Relaxed structures from a DFT study of a single Ir adatom on Ir(111) with a quarter monolayer of N

They can include metastable forms and reference structures, such as a clean host or a free molecule. Learned potentials proposed many of the starting structures, and made any amorphous part.

A clean slab (Ir64N4), relaxed in r2SCAN+rVV10 with the first 32 atoms held:
68
Lattice="10.8442 0 0 5.4221 9.3913 0 0 0 23.4" pbc="T T F"
Ir 1.355 0.783 2
Ir 4.066 0.783 2
Ir 6.778 0.783 2
Ir 9.489 0.783 2
Ir 2.711 3.13 2
Ir 5.422 3.13 2
Ir 8.133 3.13 2
Ir 10.844 3.13 2
Ir 4.067 5.478 2
Ir 6.778 5.478 2
Ir 9.489 5.478 2
Ir 12.2 5.478 2
Ir 5.422 7.826 2
Ir 8.133 7.826 2
Ir 10.844 7.826 2
Ir 13.555 7.826 2
Ir 2.711 1.565 4.214
Ir 5.422 1.565 4.214
Ir 8.133 1.565 4.214
Ir 10.844 1.565 4.214
Ir 4.066 3.913 4.214
Ir 6.778 3.913 4.214
Ir 9.489 3.913 4.214
Ir 12.2 3.913 4.214
Ir 5.422 6.261 4.214
Ir 8.133 6.261 4.214
Ir 10.844 6.261 4.214
Ir 13.555 6.261 4.214
Ir 6.778 8.609 4.214
Ir 9.489 8.609 4.214
Ir 12.2 8.609 4.214
Ir 14.911 8.609 4.214
Ir 0 0 6.393
Ir 5.422 0 6.393
Ir 4.071 2.351 6.378
Ir 6.773 2.351 6.378
Ir 9.493 2.351 6.378
Ir 12.195 2.351 6.378
Ir 2.711 4.696 6.393
Ir 5.422 4.69 6.378
Ir 8.133 4.696 6.393
Ir 10.844 4.69 6.378
Ir 6.782 7.046 6.378
Ir 9.484 7.046 6.378
Ir 12.204 7.046 6.378
Ir 14.906 7.046 6.378
Ir 8.133 9.386 6.378
Ir 13.555 9.386 6.378
Ir 5.422 3.13 8.547
Ir 10.844 3.13 8.547
Ir 8.133 7.826 8.547
Ir 13.555 7.826 8.547
Ir 1.296 0.748 8.653
Ir 4.126 0.748 8.653
Ir 6.718 0.748 8.653
Ir 9.548 0.748 8.653
Ir 2.711 3.199 8.653
Ir 8.133 3.199 8.653
Ir 4.007 5.444 8.653
Ir 6.837 5.444 8.653
Ir 9.429 5.444 8.653
Ir 12.259 5.444 8.653
Ir 5.422 7.895 8.653
Ir 10.844 7.895 8.653
N 2.711 1.565 9.721
N 8.133 1.565 9.721
N 5.422 6.261 9.721
N 10.844 6.261 9.721

A clean slab (Ir64N4), relaxed in PBEsol with the first 32 atoms held:
68
Lattice="10.834 0 0 5.417 9.3825 0 0 0 23.378" pbc="T T F"
Ir 1.354 0.782 1.998
Ir 4.063 0.782 1.998
Ir 6.771 0.782 1.998
Ir 9.48 0.782 1.998
Ir 2.708 3.127 1.998
Ir 5.417 3.127 1.998
Ir 8.125 3.127 1.998
Ir 10.834 3.127 1.998
Ir 4.063 5.473 1.998
Ir 6.771 5.473 1.998
Ir 9.48 5.473 1.998
Ir 12.188 5.473 1.998
Ir 5.417 7.819 1.998
Ir 8.125 7.819 1.998
Ir 10.834 7.819 1.998
Ir 13.543 7.819 1.998
Ir 2.708 1.564 4.21
Ir 5.417 1.564 4.21
Ir 8.126 1.564 4.21
Ir 10.834 1.564 4.21
Ir 4.063 3.909 4.21
Ir 6.771 3.909 4.21
Ir 9.48 3.909 4.21
Ir 12.188 3.909 4.21
Ir 5.417 6.255 4.21
Ir 8.126 6.255 4.21
Ir 10.834 6.255 4.21
Ir 13.543 6.255 4.21
Ir 6.771 8.601 4.21
Ir 9.48 8.601 4.21
Ir 12.188 8.601 4.21
Ir 14.897 8.601 4.21
Ir 0 0 6.385
Ir 5.417 0 6.385
Ir 4.067 2.348 6.375
Ir 6.767 2.348 6.375
Ir 9.484 2.348 6.375
Ir 12.184 2.348 6.375
Ir 2.708 4.691 6.385
Ir 5.417 4.686 6.375
Ir 8.126 4.691 6.385
Ir 10.834 4.686 6.375
Ir 6.775 7.039 6.375
Ir 9.476 7.039 6.375
Ir 12.192 7.039 6.375
Ir 14.893 7.039 6.375
Ir 8.125 9.378 6.375
Ir 13.542 9.378 6.375
Ir 5.417 3.127 8.54
Ir 10.834 3.127 8.54
Ir 8.125 7.819 8.54
Ir 13.543 7.819 8.54
Ir 1.302 0.752 8.641
Ir 4.115 0.752 8.641
Ir 6.719 0.752 8.641
Ir 9.532 0.752 8.641
Ir 2.708 3.188 8.641
Ir 8.126 3.188 8.641
Ir 4.01 5.443 8.641
Ir 6.824 5.443 8.641
Ir 9.427 5.443 8.641
Ir 12.241 5.443 8.641
Ir 5.417 7.879 8.641
Ir 10.834 7.879 8.641
N 2.708 1.564 9.724
N 8.126 1.564 9.724
N 5.417 6.255 9.724
N 10.834 6.255 9.724

A clean slab (Ir64N4), relaxed in RPBE with the first 32 atoms held:
68
Lattice="10.9924 0 0 5.4962 9.5197 0 0 0 23.7199" pbc="T T F"
Ir 1.374 0.793 2.027
Ir 4.122 0.793 2.027
Ir 6.87 0.793 2.027
Ir 9.618 0.793 2.027
Ir 2.748 3.173 2.027
Ir 5.496 3.173 2.027
Ir 8.244 3.173 2.027
Ir 10.992 3.173 2.027
Ir 4.122 5.553 2.027
Ir 6.87 5.553 2.027
Ir 9.618 5.553 2.027
Ir 12.366 5.553 2.027
Ir 5.496 7.933 2.027
Ir 8.244 7.933 2.027
Ir 10.992 7.933 2.027
Ir 13.741 7.933 2.027
Ir 2.748 1.587 4.271
Ir 5.496 1.587 4.271
Ir 8.244 1.587 4.271
Ir 10.992 1.587 4.271
Ir 4.122 3.967 4.271
Ir 6.87 3.967 4.271
Ir 9.618 3.967 4.271
Ir 12.367 3.967 4.271
Ir 5.496 6.346 4.271
Ir 8.244 6.346 4.271
Ir 10.992 6.346 4.271
Ir 13.74 6.346 4.271
Ir 6.87 8.726 4.271
Ir 9.618 8.726 4.271
Ir 12.366 8.726 4.271
Ir 15.115 8.726 4.271
Ir 0 0 6.481
Ir 5.496 0 6.481
Ir 4.127 2.382 6.462
Ir 6.866 2.382 6.462
Ir 9.623 2.382 6.462
Ir 12.362 2.382 6.462
Ir 2.748 4.76 6.481
Ir 5.496 4.755 6.462
Ir 8.244 4.76 6.481
Ir 10.992 4.755 6.462
Ir 6.875 7.142 6.462
Ir 9.614 7.142 6.462
Ir 12.371 7.142 6.462
Ir 15.11 7.142 6.462
Ir 8.244 9.515 6.462
Ir 13.741 9.515 6.462
Ir 5.496 3.173 8.658
Ir 10.992 3.173 8.658
Ir 8.244 7.933 8.658
Ir 13.741 7.933 8.658
Ir 1.317 0.76 8.773
Ir 4.179 0.76 8.773
Ir 6.813 0.76 8.773
Ir 9.675 0.76 8.773
Ir 2.748 3.239 8.773
Ir 8.244 3.239 8.773
Ir 4.065 5.52 8.773
Ir 6.927 5.52 8.773
Ir 9.561 5.52 8.773
Ir 12.423 5.52 8.773
Ir 5.496 7.999 8.773
Ir 10.992 7.999 8.773
N 2.748 1.587 9.85
N 8.244 1.587 9.85
N 5.496 6.346 9.85
N 10.992 6.346 9.85
